Relaxed structures from a DFT study of interstitial H near the interface of pseudomorphic Al0.25Ga0.75N on GaN(0001)

They can include metastable forms and reference structures, such as a clean host or a free molecule. Learned potentials proposed many of the starting structures, and made any amorphous part.

A periodic cell (Al20Ga140HN160, charge +1), relaxed in r2SCAN:
321
Lattice="12.7344 0 0 0 11.0283 0 0 0 25.7721" pbc="T T T"
N 3.182 1.838 0.669
N 6.364 1.84 0.712
N 9.548 1.838 0.67
N 12.732 1.84 0.716
N 1.587 4.593 0.714
N 4.773 4.593 0.711
N 7.954 4.594 0.714
N 11.141 4.594 0.715
N 3.18 7.352 0.711
N 6.364 7.351 0.666
N 9.547 7.354 0.716
N 12.733 7.352 0.67
N 1.591 10.107 0.716
N 4.771 10.107 0.712
N 7.958 10.108 0.713
N 11.139 10.107 0.716
Ga 1.596 0.921 1.344
Ga 4.769 0.921 1.343
Ga 7.961 0.921 1.343
Ga 11.134 0.921 1.345
Ga 3.181 3.67 1.344
Ga 9.547 3.67 1.344
Ga 1.584 6.436 1.345
Ga 4.778 6.435 1.342
Ga 7.949 6.436 1.343
Ga 11.145 6.436 1.344
Ga 6.364 9.183 1.341
Ga 12.732 9.184 1.346
Ga 6.364 3.675 1.354
Ga 12.731 3.676 1.357
Ga 3.182 9.189 1.355
Ga 9.547 9.191 1.356
N 1.592 0.92 3.296
N 4.772 0.92 3.295
N 7.959 0.92 3.295
N 11.139 0.92 3.296
N 3.182 3.674 3.296
N 6.365 3.676 3.302
N 9.549 3.674 3.296
N 12.732 3.676 3.304
N 1.588 6.434 3.296
N 4.775 6.434 3.294
N 7.955 6.434 3.295
N 11.142 6.434 3.296
N 3.182 9.19 3.302
N 6.365 9.188 3.294
N 9.549 9.191 3.303
N 12.732 9.188 3.297
Ga 3.182 1.838 3.938
Ga 6.365 1.837 3.934
Ga 9.549 1.838 3.938
Ga 12.733 1.837 3.935
Ga 1.591 4.595 3.936
Ga 4.773 4.596 3.934
Ga 7.958 4.596 3.934
Ga 11.14 4.596 3.935
Ga 3.182 7.351 3.934
Ga 6.365 7.352 3.937
Ga 9.549 7.351 3.935
Ga 12.733 7.352 3.938
Ga 1.59 10.11 3.935
Ga 4.775 10.109 3.934
Ga 7.956 10.11 3.934
Ga 11.142 10.11 3.935
N 0 1.838 5.889
N 3.183 1.839 5.89
N 6.367 1.838 5.888
N 9.55 1.839 5.89
N 1.591 4.596 5.889
N 4.775 4.596 5.888
N 7.959 4.596 5.888
N 11.142 4.596 5.889
N -0.001 7.353 5.891
N 3.183 7.352 5.888
N 6.367 7.353 5.889
N 9.55 7.352 5.888
N 1.591 10.11 5.888
N 4.775 10.11 5.887
N 7.958 10.11 5.888
N 11.142 10.11 5.889
Ga 1.591 0.919 6.524
Ga 4.776 0.919 6.523
Ga 7.958 0.919 6.524
Ga 11.142 0.92 6.524
Ga -0.001 3.677 6.525
Ga 3.183 3.677 6.524
Ga 6.367 3.676 6.523
Ga 9.55 3.677 6.524
Ga 1.592 6.434 6.524
Ga 4.775 6.434 6.524
Ga 7.958 6.434 6.523
Ga 11.141 6.434 6.524
Ga -0.001 9.191 6.524
Ga 3.183 9.191 6.523
Ga 6.367 9.191 6.524
Ga 9.55 9.191 6.524
N 1.592 0.92 8.479
N 4.777 0.92 8.478
N 7.959 0.92 8.479
N 11.143 0.92 8.48
N 0 3.677 8.483
N 3.184 3.678 8.479
N 6.368 3.677 8.481
N 9.551 3.678 8.479
N 1.593 6.434 8.479
N 4.776 6.434 8.478
N 7.959 6.434 8.479
N 11.142 6.434 8.48
N 0 9.192 8.478
N 3.184 9.191 8.48
N 6.368 9.192 8.479
N 9.551 9.192 8.481
Ga 0.001 1.838 9.113
Ga 3.185 1.839 9.109
Ga 6.368 1.838 9.113
Ga 9.551 1.839 9.11
Ga 1.594 4.597 9.113
Ga 4.776 4.597 9.111
Ga 7.96 4.597 9.112
Ga 11.142 4.597 9.113
Ga 0 7.354 9.109
Ga 3.185 7.353 9.111
Ga 6.368 7.354 9.11
Ga 9.55 7.353 9.112
Ga 1.592 10.111 9.111
Ga 4.778 10.111 9.112
Ga 7.958 10.111 9.113
Ga 11.144 10.111 9.112
N 0.002 1.837 11.073
N 3.187 1.839 11.064
N 6.37 1.837 11.071
N 9.552 1.84 11.066
N 1.596 4.598 11.073
N 4.776 4.598 11.07
N 7.963 4.599 11.071
N 11.142 4.598 11.073
N 0.001 7.355 11.064
N 3.187 7.352 11.07
N 6.369 7.354 11.066
N 9.551 7.352 11.07
N 1.592 10.111 11.07
N 4.78 10.112 11.07
N 7.958 10.113 11.071
N 11.146 10.112 11.071
Ga 1.597 0.92 11.7
Ga 4.777 0.921 11.703
Ga 7.962 0.922 11.705
Ga 11.14 0.921 11.701
Ga 0.002 3.678 11.691
Ga 3.189 3.675 11.698
Ga 6.369 3.677 11.692
Ga 9.55 3.675 11.701
Ga 1.592 6.439 11.698
Ga 4.779 6.436 11.703
Ga 7.958 6.436 11.704
Ga 11.144 6.439 11.7
Ga 0.001 9.191 11.702
Ga 3.186 9.192 11.692
Ga 6.369 9.19 11.704
Ga 9.551 9.193 11.693
N 0.004 3.679 13.65
N 6.37 3.677 13.644
N 3.187 9.193 13.643
N 9.551 9.194 13.645
N 1.629 0.936 13.665
N 4.749 0.938 13.668
N 7.994 0.94 13.67
N 11.112 0.938 13.667
N 3.191 3.64 13.664
N 9.55 3.642 13.667
N 1.563 6.458 13.664
N 4.809 6.453 13.668
N 7.929 6.453 13.668
N 11.174 6.458 13.665
N 0.002 9.158 13.667
N 6.37 9.157 13.668
Ga 0.004 1.83 14.26
Al 3.189 1.837 14.262
Ga 6.371 1.84 14.278
Al 9.553 1.841 14.267
Ga 1.606 4.604 14.252
Ga 4.782 4.598 14.275
Ga 7.959 4.598 14.276
Ga 11.137 4.604 14.26
Al 0.001 7.357 14.262
Ga 3.189 7.356 14.274
Al 6.369 7.355 14.266
Ga 9.549 7.357 14.276
Ga 1.596 10.109 14.275
Ga 4.779 10.111 14.278
Ga 7.96 10.113 14.278
Ga 11.143 10.11 14.275
N 3.188 1.838 16.163
N 9.559 1.844 16.17
N 0.009 1.875 16.227
N 6.372 1.875 16.239
N 1.585 4.591 16.223
N 4.811 4.578 16.238
N 7.93 4.581 16.241
N 11.177 4.586 16.228
N 0.001 7.356 16.163
N 3.186 7.39 16.238
N 6.368 7.354 16.164
N 9.55 7.393 16.239
N 1.626 10.091 16.238
N 4.747 10.093 16.239
N 7.991 10.097 16.239
N 11.115 10.094 16.24
Al 0.031 3.695 16.711
Ga 1.606 0.919 16.828
Ga 4.777 0.921 16.838
Ga 7.968 0.925 16.84
Ga 11.143 0.919 16.83
Ga 3.196 3.666 16.823
Al 6.37 3.675 16.833
Ga 9.548 3.679 16.83
Ga 1.589 6.448 16.823
Ga 4.784 6.438 16.836
Ga 7.952 6.441 16.839
Ga 11.146 6.446 16.829
Ga 0.003 9.188 16.837
Al 3.188 9.191 16.832
Ga 6.369 9.186 16.84
Al 9.549 9.196 16.833
H 11.748 3.107 18.421
N 12.616 3.611 18.666
N 6.359 3.672 18.728
N 3.187 9.176 18.727
N 9.545 9.204 18.727
N 1.65 0.914 18.795
N 4.747 0.935 18.798
N 7.999 0.946 18.801
N 11.127 0.95 18.805
N 3.158 3.628 18.791
N 9.563 3.65 18.805
N 1.536 6.434 18.792
N 4.802 6.445 18.798
N 7.921 6.453 18.8
N 11.163 6.488 18.796
N 0.001 9.155 18.799
N 6.367 9.152 18.799
Al 3.196 1.824 19.41
Ga 6.37 1.841 19.408
Al 9.549 1.839 19.418
Ga 1.653 4.63 19.434
Ga 4.784 4.59 19.406
Ga 7.936 4.595 19.407
Ga 3.188 7.355 19.406
Al 6.362 7.353 19.405
Ga 9.526 7.386 19.41
Al 12.726 7.365 19.41
Ga 1.611 10.079 19.411
Ga 4.773 10.102 19.407
Ga 7.958 10.114 19.408
Ga 11.13 10.1 19.408
Ga 0.056 1.71 19.482
Ga 11.055 4.709 19.482
N 3.181 1.833 21.294
N 9.551 1.84 21.3
N 1.539 4.565 21.348
N 6.36 7.349 21.292
N 12.727 7.353 21.295
N 0.005 1.865 21.389
N 6.365 1.875 21.363
N 4.797 4.571 21.359
N 7.92 4.575 21.362
N 11.166 4.587 21.389
N 3.174 7.382 21.36
N 9.544 7.393 21.365
N 1.624 10.086 21.365
N 4.738 10.086 21.362
N 7.988 10.092 21.363
N 11.106 10.091 21.363
Ga 1.614 0.909 21.999
Ga 4.771 0.917 21.976
Ga 7.96 0.921 21.978
Ga 11.123 0.915 21.991
Ga 3.183 3.656 21.979
Al 6.36 3.673 21.974
Ga 9.532 3.664 21.99
Al 12.722 3.671 21.985
Ga 1.574 6.443 21.98
Ga 4.778 6.434 21.974
Ga 7.944 6.438 21.976
Ga 11.141 6.458 21.999
Al 3.183 9.184 21.976
Ga 6.364 9.18 21.974
Al 9.543 9.193 21.977
Ga 12.731 9.185 21.979
N 1.626 0.935 23.939
N 4.737 0.938 23.926
N 7.991 0.939 23.928
N 11.104 0.938 23.934
N 3.175 3.634 23.924
N 9.545 3.635 23.933
N 6.362 3.676 23.862
N 12.729 3.674 23.865
N 1.551 6.448 23.925
N 4.805 6.451 23.924
N 7.92 6.452 23.927
N 11.172 6.456 23.938
N 6.364 9.149 23.925
N 12.731 9.149 23.929
N 3.18 9.186 23.863
N 9.547 9.191 23.865
Al 3.184 1.836 24.55
Ga 6.364 1.842 24.537
Ga 12.731 1.84 24.544
Ga 1.583 4.59 24.542
Ga 4.775 4.592 24.537
Ga 7.947 4.594 24.54
Ga 11.141 4.593 24.543
Ga 3.181 7.354 24.537
Al 6.363 7.352 24.543
Ga 9.542 7.359 24.543
Ga 1.594 10.101 24.543
Ga 4.769 10.105 24.536
Ga 7.958 10.107 24.537
Ga 11.135 10.104 24.543
Al 9.545 1.837 24.551
Al 12.732 7.353 24.551

A periodic cell (Al20Ga140HN160, charge -1), relaxed in r2SCAN:
321
Lattice="12.7344 0 0 0 11.0283 0 0 0 25.7721" pbc="T T T"
N 0.002 1.836 0.715
N 3.185 1.834 0.67
N 6.368 1.836 0.712
N 9.553 1.834 0.667
N 1.592 4.591 0.716
N 4.778 4.59 0.714
N 7.959 4.59 0.713
N 11.146 4.591 0.714
N 0.002 7.349 0.669
N 6.369 7.348 0.67
N 3.185 7.351 0.714
N 9.553 7.35 0.716
N 1.595 10.105 0.713
N 4.775 10.104 0.714
N 7.962 10.104 0.713
N 11.143 10.104 0.714
Ga 1.598 0.918 1.337
Ga 4.772 0.918 1.335
Ga 7.965 0.918 1.333
Ga 11.139 0.918 1.335
Ga 0.001 3.672 1.347
Ga 3.185 3.667 1.335
Ga 6.369 3.672 1.345
Ga 9.552 3.667 1.334
Ga 1.588 6.433 1.337
Ga 4.781 6.432 1.335
Ga 7.955 6.431 1.335
Ga 11.15 6.432 1.335
Ga 0.002 9.181 1.336
Ga 3.185 9.187 1.348
Ga 6.369 9.181 1.335
Ga 9.552 9.187 1.347
N 1.595 0.916 3.293
N 4.775 0.916 3.292
N 7.962 0.917 3.29
N 11.142 0.916 3.292
N 0.002 3.672 3.3
N 3.185 3.67 3.292
N 6.369 3.672 3.298
N 9.552 3.67 3.291
N 1.591 6.431 3.293
N 4.778 6.431 3.292
N 7.959 6.43 3.292
N 11.146 6.431 3.292
N 0.002 9.184 3.293
N 3.185 9.186 3.3
N 6.368 9.184 3.292
N 9.553 9.187 3.299
Ga 0.002 1.833 3.929
Ga 3.185 1.834 3.933
Ga 6.369 1.833 3.928
Ga 9.552 1.834 3.931
Ga 1.594 4.592 3.929
Ga 4.776 4.592 3.929
Ga 7.961 4.592 3.928
Ga 11.143 4.592 3.929
Ga 0.002 7.348 3.934
Ga 3.185 7.347 3.93
Ga 6.369 7.348 3.932
Ga 9.553 7.347 3.928
Ga 1.593 10.106 3.93
Ga 4.777 10.106 3.929
Ga 7.96 10.106 3.928
Ga 11.145 10.106 3.929
N 0.002 1.834 5.883
N 3.185 1.835 5.885
N 6.368 1.834 5.882
N 9.553 1.834 5.884
N 1.594 4.592 5.883
N 4.776 4.592 5.882
N 7.961 4.592 5.882
N 11.145 4.592 5.882
N 0.002 7.348 5.886
N 3.185 7.348 5.884
N 6.368 7.348 5.884
N 9.553 7.348 5.882
N 1.593 10.105 5.884
N 4.776 10.105 5.883
N 7.96 10.106 5.881
N 11.146 10.105 5.883
Ga 1.593 0.915 6.523
Ga 4.777 0.915 6.522
Ga 7.96 0.915 6.52
Ga 11.145 0.915 6.522
Ga 0.002 3.673 6.523
Ga 3.185 3.673 6.522
Ga 6.368 3.673 6.521
Ga 9.553 3.673 6.521
Ga 1.594 6.429 6.526
Ga 4.776 6.429 6.522
Ga 7.961 6.43 6.522
Ga 11.144 6.429 6.523
Ga 0.002 9.186 6.524
Ga 3.185 9.186 6.524
Ga 6.369 9.187 6.52
Ga 9.552 9.187 6.52
N 1.593 0.914 8.473
N 4.775 0.914 8.472
N 7.96 0.915 8.47
N 11.146 0.914 8.472
N 0.003 3.673 8.475
N 3.184 3.674 8.473
N 6.368 3.673 8.473
N 9.553 3.674 8.471
N 1.594 6.428 8.477
N 4.776 6.43 8.473
N 7.961 6.432 8.473
N 11.145 6.43 8.473
N 0.002 9.185 8.475
N 3.184 9.184 8.477
N 6.368 9.187 8.47
N 9.553 9.187 8.472
Ga 0.003 1.834 9.115
Ga 3.183 1.836 9.112
Ga 6.368 1.833 9.112
Ga 9.553 1.835 9.109
Ga 1.595 4.591 9.121
Ga 4.775 4.593 9.116
Ga 7.962 4.594 9.112
Ga 11.144 4.593 9.116
Ga 0.002 7.347 9.118
Ga 3.185 7.346 9.121
Ga 9.554 7.349 9.115
Ga 6.367 7.35 9.113
Ga 1.592 10.105 9.118
Ga 4.778 10.104 9.114
Ga 7.959 10.105 9.113
Ga 11.145 10.104 9.114
N 0.005 1.835 11.063
N 3.181 1.838 11.058
N 6.366 1.83 11.059
N 9.555 1.834 11.053
N 1.597 4.591 11.073
N 4.773 4.594 11.064
N 7.964 4.597 11.06
N 11.145 4.594 11.064
N 0.002 7.346 11.067
N 3.186 7.342 11.072
N 6.364 7.353 11.059
N 9.557 7.35 11.064
N 1.591 10.105 11.069
N 4.777 10.102 11.062
N 7.958 10.105 11.061
N 11.148 10.103 11.063
Ga 1.594 0.916 11.713
Ga 4.769 0.913 11.7
Ga 7.962 0.916 11.704
Ga 11.147 0.914 11.701
Ga 0 3.673 11.709
Ga 3.189 3.672 11.721
Ga 6.369 3.673 11.693
Ga 9.553 3.672 11.705
Ga 1.592 6.428 11.719
Ga 4.781 6.427 11.721
Ga 7.959 6.44 11.702
Ga 11.144 6.428 11.72
Ga 0.001 9.182 11.716
Ga 3.185 9.183 11.704
Ga 6.37 9.188 11.716
Ga 9.551 9.19 11.705
N 4.726 0.923 13.642
N 7.992 0.937 13.648
N 11.127 0.926 13.644
N 9.552 3.638 13.65
N 6.373 3.672 13.625
N 7.929 6.473 13.644
N 3.183 9.178 13.647
N 9.55 9.197 13.647
N 1.622 0.929 13.667
N 3.192 3.637 13.676
N 12.733 3.673 13.652
N 1.563 6.442 13.674
N 4.813 6.442 13.676
N 11.172 6.444 13.674
N 0.002 9.144 13.671
N 6.37 9.161 13.669
Ga 0 1.833 14.291
Al 3.183 1.832 14.276
Ga 6.353 1.826 14.26
Al 9.564 1.829 14.251
Ga 1.595 4.585 14.299
Ga 4.8 4.579 14.32
Ga 7.962 4.613 14.262
Ga 11.13 4.583 14.315
Al 0 7.341 14.283
Ga 3.189 7.34 14.297
Al 6.371 7.359 14.279
Ga 9.551 7.359 14.292
Ga 1.593 10.101 14.292
Ga 4.773 10.105 14.29
Ga 7.961 10.126 14.313
Ga 11.145 10.107 14.291
N 9.618 1.799 16.109
N 3.167 1.831 16.167
N 6.287 1.819 16.171
N 0.012 1.868 16.245
N 7.936 4.674 16.173
N 0.002 7.337 16.174
N 6.362 7.376 16.17
N 9.562 7.412 16.245
N 1.624 10.079 16.247
N 4.73 10.073 16.242
N 11.126 10.082 16.245
N 4.859 4.545 16.27
N 1.568 4.564 16.252
N 11.151 4.558 16.262
N 3.19 7.367 16.251
N 7.992 10.126 16.262
Ga 4.748 0.906 16.835
Ga 11.148 0.915 16.839
Al 12.722 3.672 16.848
Ga 11.137 6.417 16.849
Ga 7.956 6.467 16.835
Ga 0 9.168 16.85
Al 3.184 9.171 16.846
Ga 6.376 9.205 16.85
Al 9.546 9.212 16.848
Ga 1.597 0.917 16.85
Ga 7.96 1.042 16.88
Al 6.507 3.595 16.89
Ga 9.447 3.614 16.88
Ga 3.214 3.663 16.85
Ga 1.588 6.422 16.852
Ga 4.804 6.409 16.85
H 7.941 2.767 17.49
N 0.007 3.673 18.743
N 3.182 9.188 18.74
N 9.555 9.181 18.744
N 1.625 0.934 18.811
N 4.743 0.934 18.804
N 11.109 0.936 18.807
N 3.178 3.634 18.813
N 6.328 3.696 18.8
N 1.56 6.449 18.812
N 7.927 6.448 18.805
N 4.803 6.454 18.813
N 11.184 6.455 18.811
N 6.363 9.142 18.812
N 0.002 9.151 18.811
N 7.993 0.891 18.864
N 9.59 3.657 18.863
Al 3.188 1.835 19.408
Ga 6.377 1.844 19.415
Al 9.545 1.839 19.417
Ga 12.732 1.843 19.408
Ga 1.588 4.585 19.409
Ga 4.764 4.598 19.426
Ga 7.956 4.58 19.415
Ga 11.165 4.598 19.423
Al 6.367 7.343 19.407
Ga 9.553 7.35 19.407
Al 0.002 7.352 19.409
Ga 3.185 7.358 19.409
Ga 1.598 10.104 19.409
Ga 4.774 10.105 19.407
Ga 7.964 10.084 19.423
Ga 11.135 10.105 19.408
N 3.185 1.835 21.303
N 9.555 1.833 21.314
N 6.367 7.346 21.303
N 0.003 7.351 21.303
N 0.002 1.873 21.374
N 6.366 1.87 21.384
N 1.56 4.573 21.375
N 4.798 4.579 21.392
N 7.928 4.575 21.384
N 11.188 4.579 21.39
N 3.183 7.389 21.373
N 9.554 7.384 21.374
N 1.626 10.088 21.372
N 4.743 10.086 21.373
N 7.992 10.073 21.39
N 11.111 10.086 21.374
Ga 1.599 0.92 21.97
Ga 4.77 0.918 21.972
Ga 7.966 0.914 21.968
Ga 11.138 0.919 21.973
Al 0.004 3.673 21.978
Ga 3.182 3.665 21.977
Al 6.365 3.674 21.971
Ga 9.556 3.668 21.968
Ga 1.587 6.433 21.971
Ga 4.78 6.436 21.976
Ga 7.954 6.433 21.972
Ga 11.153 6.436 21.976
Ga 0.001 9.181 21.97
Al 3.184 9.188 21.972
Ga 6.366 9.175 21.974
Al 9.553 9.182 21.977
N 1.628 0.935 23.932
N 4.74 0.934 23.934
N 7.996 0.934 23.933
N 11.111 0.934 23.935
N 3.183 3.631 23.938
N 9.553 3.633 23.934
N 0.004 3.671 23.874
N 6.367 3.673 23.871
N 1.558 6.449 23.933
N 4.811 6.452 23.937
N 7.925 6.452 23.935
N 11.18 6.452 23.937
N 0.002 9.146 23.932
N 6.366 9.145 23.936
N 3.184 9.187 23.869
N 9.555 9.185 23.873
Ga 0.002 1.838 24.532
Al 3.185 1.833 24.541
Ga 6.369 1.838 24.527
Al 9.552 1.834 24.537
Ga 1.59 4.59 24.533
Ga 4.78 4.589 24.529
Ga 7.957 4.589 24.527
Ga 11.148 4.589 24.529
Al 0.002 7.349 24.541
Al 6.369 7.349 24.542
Ga 3.184 7.354 24.531
Ga 9.553 7.352 24.532
Ga 1.597 10.104 24.529
Ga 4.772 10.103 24.531
Ga 7.964 10.103 24.528
Ga 11.142 10.103 24.531

A periodic cell (Al20Ga140HN160, charge -1), relaxed in r2SCAN:
321
Lattice="12.7344 0 0 0 11.0283 0 0 0 25.7721" pbc="T T T"
N 0.002 1.839 0.714
N 3.186 1.836 0.671
N 6.368 1.838 0.716
N 9.552 1.837 0.669
N 1.592 4.593 0.715
N 4.779 4.594 0.717
N 7.958 4.593 0.715
N 11.146 4.593 0.714
N 0.002 7.351 0.672
N 3.186 7.354 0.716
N 6.368 7.352 0.671
N 9.552 7.353 0.717
N 1.596 10.107 0.716
N 4.775 10.107 0.715
N 7.962 10.107 0.716
N 11.143 10.106 0.715
Ga 1.598 0.921 1.337
Ga 4.772 0.92 1.338
Ga 7.966 0.921 1.337
Ga 11.139 0.921 1.335
Ga 0.001 3.675 1.347
Ga 3.185 3.669 1.337
Ga 6.369 3.675 1.349
Ga 9.552 3.669 1.335
Ga 1.589 6.435 1.337
Ga 4.782 6.435 1.338
Ga 7.955 6.435 1.337
Ga 11.149 6.434 1.337
Ga 0.001 9.183 1.337
Ga 3.185 9.189 1.35
Ga 6.368 9.183 1.338
Ga 9.552 9.189 1.349
N 1.595 0.919 3.293
N 4.775 0.918 3.295
N 7.962 0.919 3.293
N 11.142 0.919 3.292
N 0.002 3.675 3.3
N 3.185 3.673 3.294
N 6.368 3.675 3.301
N 9.552 3.673 3.293
N 1.592 6.433 3.294
N 4.779 6.433 3.295
N 7.958 6.433 3.294
N 11.146 6.433 3.294
N 0.002 9.187 3.293
N 3.185 9.189 3.302
N 6.368 9.187 3.294
N 9.552 9.189 3.301
Ga 0.002 1.836 3.93
Ga 3.185 1.837 3.934
Ga 6.369 1.836 3.931
Ga 9.552 1.837 3.933
Ga 1.594 4.594 3.93
Ga 4.776 4.595 3.931
Ga 7.961 4.594 3.93
Ga 11.143 4.594 3.93
Ga 3.185 7.35 3.932
Ga 9.552 7.35 3.93
Ga 0.002 7.351 3.934
Ga 6.368 7.351 3.935
Ga 1.593 10.108 3.931
Ga 4.778 10.108 3.932
Ga 7.959 10.108 3.931
Ga 11.145 10.109 3.929
N 0.002 1.836 5.883
N 3.186 1.837 5.886
N 6.368 1.837 5.885
N 9.552 1.837 5.885
N 1.594 4.594 5.884
N 4.777 4.595 5.885
N 7.96 4.594 5.884
N 11.144 4.595 5.884
N 0.002 7.351 5.886
N 3.186 7.35 5.886
N 6.368 7.351 5.888
N 9.552 7.35 5.884
N 1.594 10.108 5.884
N 4.777 10.108 5.886
N 7.959 10.108 5.884
N 11.145 10.108 5.883
Ga 1.593 0.917 6.524
Ga 4.777 0.917 6.524
Ga 7.96 0.917 6.524
Ga 11.144 0.918 6.522
Ga 0.002 3.675 6.523
Ga 3.185 3.676 6.524
Ga 6.368 3.675 6.524
Ga 9.552 3.676 6.523
Ga 1.594 6.432 6.524
Ga 4.776 6.431 6.527
Ga 7.96 6.432 6.524
Ga 11.144 6.433 6.524
Ga 0.002 9.19 6.522
Ga 3.185 9.188 6.525
Ga 6.368 9.189 6.526
Ga 9.552 9.189 6.522
N 1.595 0.917 8.474
N 4.777 0.916 8.475
N 7.959 0.917 8.474
N 11.144 0.917 8.471
N 0.002 3.676 8.475
N 3.186 3.676 8.474
N 6.367 3.676 8.477
N 9.551 3.676 8.473
N 1.594 6.432 8.474
N 4.777 6.431 8.479
N 7.96 6.432 8.475
N 11.144 6.434 8.474
N 0.002 9.19 8.472
N 3.186 9.187 8.478
N 6.368 9.187 8.476
N 9.552 9.189 8.474
Ga 0.002 1.835 9.114
Ga 3.187 1.838 9.114
Ga 6.367 1.837 9.117
Ga 9.552 1.837 9.111
Ga 1.595 4.595 9.117
Ga 4.776 4.593 9.123
Ga 7.96 4.595 9.117
Ga 11.143 4.596 9.114
Ga 3.185 7.348 9.122
Ga 6.369 7.35 9.12
Ga 0.004 7.352 9.115
Ga 9.55 7.351 9.117
Ga 1.593 10.106 9.116
Ga 4.778 10.108 9.12
Ga 7.959 10.107 9.116
Ga 11.145 10.108 9.115
N 0.005 1.832 11.061
N 3.19 1.84 11.06
N 6.366 1.837 11.065
N 9.55 1.836 11.055
N 1.598 4.596 11.066
N 4.774 4.593 11.075
N 7.96 4.596 11.066
N 11.141 4.599 11.062
N 3.185 7.344 11.074
N 6.368 7.348 11.068
N 0.007 7.355 11.061
N 9.547 7.352 11.066
N 1.593 10.104 11.064
N 4.779 10.107 11.071
N 7.957 10.105 11.065
N 11.147 10.107 11.063
Ga 1.602 0.915 11.702
Ga 4.776 0.918 11.715
Ga 7.957 0.916 11.702
Ga 11.143 0.918 11.706
Ga 0.002 3.675 11.695
Ga 3.182 3.674 11.722
Ga 6.37 3.675 11.71
Ga 9.551 3.674 11.707
Ga 1.589 6.429 11.723
Ga 4.778 6.43 11.721
Ga 7.961 6.43 11.721
Ga 11.146 6.442 11.704
Ga 0 9.19 11.718
Ga 3.185 9.185 11.706
Ga 6.369 9.184 11.717
Ga 9.554 9.192 11.707
N 1.644 0.925 13.644
N 7.978 0.928 13.646
N 11.113 0.939 13.65
N 12.731 3.674 13.627
N 11.175 6.475 13.646
N 3.187 9.18 13.648
N 9.554 9.199 13.648
N 4.748 0.931 13.669
N 3.178 3.639 13.678
N 9.552 3.64 13.651
N 6.372 3.675 13.653
N 1.557 6.444 13.678
N 4.808 6.444 13.675
N 7.933 6.446 13.676
N 6.369 9.146 13.672
N 0 9.163 13.671
Ga 0.017 1.828 14.262
Al 3.188 1.834 14.278
Ga 6.371 1.835 14.293
Al 9.541 1.831 14.253
Ga 1.57 4.581 14.322
Ga 4.775 4.587 14.301
Ga 7.974 4.585 14.317
Ga 11.143 4.615 14.263
Ga 3.182 7.342 14.299
Al 6.371 7.343 14.284
Al 0 7.361 14.28
Ga 9.554 7.361 14.294
Ga 1.597 10.107 14.291
Ga 4.777 10.102 14.294
Ga 7.96 10.109 14.293
Ga 11.144 10.127 14.315
N 9.487 1.801 16.11
N 0.084 1.821 16.174
N 3.204 1.833 16.169
N 6.359 1.87 16.247
N 11.169 4.676 16.175
N 6.369 7.339 16.176
N 0.009 7.378 16.171
N 9.543 7.414 16.246
N 1.64 10.076 16.244
N 4.747 10.081 16.248
N 7.979 10.084 16.247
N 1.512 4.547 16.271
N 4.803 4.566 16.254
N 7.954 4.56 16.264
N 3.181 7.369 16.252
N 11.113 10.128 16.264
Ga 1.623 0.908 16.837
Ga 7.957 0.917 16.841
Al 6.382 3.674 16.849
Ga 11.149 6.468 16.836
Al 3.186 9.173 16.848
Al 9.559 9.214 16.85
Ga 4.774 0.918 16.852
Ga 11.145 1.043 16.881
Ga 9.658 3.615 16.881
Al 12.598 3.597 16.892
Ga 3.156 3.665 16.852
Ga 1.567 6.411 16.852
Ga 4.782 6.424 16.853
Ga 7.967 6.419 16.851
Ga 6.37 9.17 16.852
Ga 12.729 9.207 16.851
H 11.164 2.768 17.491
N 6.363 3.675 18.745
N 3.188 9.19 18.742
N 9.549 9.183 18.746
N 1.628 0.936 18.806
N 4.745 0.936 18.813
N 7.996 0.938 18.809
N 3.192 3.636 18.815
N 0.042 3.698 18.802
N 1.567 6.455 18.815
N 4.811 6.451 18.814
N 7.921 6.457 18.813
N 11.178 6.451 18.806
N 0.007 9.144 18.814
N 6.368 9.153 18.812
N 11.112 0.893 18.865
N 9.514 3.659 18.865
Al 3.183 1.837 19.409
Ga 6.373 1.845 19.41
Al 9.56 1.841 19.419
Ga 12.729 1.846 19.417
Ga 1.606 4.6 19.427
Ga 4.783 4.588 19.41
Ga 7.94 4.6 19.424
Ga 11.149 4.582 19.416
Al 0.004 7.346 19.409
Ga 3.186 7.36 19.41
Al 6.369 7.354 19.411
Ga 9.552 7.352 19.408
Ga 1.597 10.107 19.409
Ga 4.772 10.106 19.41
Ga 7.97 10.107 19.41
Ga 11.141 10.086 19.425
N 3.186 1.837 21.305
N 9.551 1.835 21.315
N 0.004 7.348 21.305
N 6.367 7.353 21.305
N 0.005 1.872 21.386
N 6.369 1.876 21.375
N 1.572 4.58 21.394
N 4.81 4.575 21.376
N 7.917 4.581 21.392
N 11.177 4.577 21.386
N 3.188 7.391 21.375
N 9.551 7.386 21.375
N 1.628 10.088 21.374
N 4.745 10.09 21.374
N 7.994 10.088 21.375
N 11.112 10.075 21.392
Ga 1.6 0.921 21.974
Ga 4.771 0.922 21.971
Ga 7.967 0.921 21.974
Ga 11.139 0.916 21.97
Al 0.005 3.676 21.973
Ga 3.189 3.667 21.978
Al 6.366 3.675 21.98
Ga 9.549 3.67 21.97
Ga 1.59 6.438 21.978
Ga 4.784 6.436 21.972
Ga 7.952 6.438 21.977
Ga 11.151 6.435 21.974
Ga 0.004 9.177 21.976
Al 3.186 9.19 21.974
Ga 6.369 9.183 21.972
Al 9.551 9.184 21.978
N 1.63 0.937 23.936
N 4.742 0.937 23.933
N 7.994 0.937 23.936
N 11.109 0.936 23.935
N 3.187 3.633 23.939
N 9.551 3.635 23.935
N 0.003 3.675 23.872
N 6.366 3.673 23.875
N 1.56 6.454 23.939
N 4.812 6.452 23.935
N 7.925 6.454 23.938
N 11.179 6.454 23.937
N 0.004 9.147 23.938
N 6.368 9.149 23.934
N 3.186 9.189 23.87
N 9.55 9.187 23.875
Ga 0.002 1.841 24.529
Al 3.186 1.836 24.543
Ga 6.368 1.84 24.533
Al 9.553 1.837 24.539
Ga 1.59 4.592 24.531
Ga 4.781 4.592 24.535
Ga 7.957 4.592 24.531
Ga 11.148 4.591 24.529
Al 0.002 7.351 24.544
Ga 3.186 7.356 24.533
Al 6.368 7.352 24.542
Ga 9.552 7.354 24.534
Ga 1.598 10.106 24.533
Ga 4.774 10.106 24.531
Ga 7.963 10.106 24.533
Ga 11.141 10.105 24.529
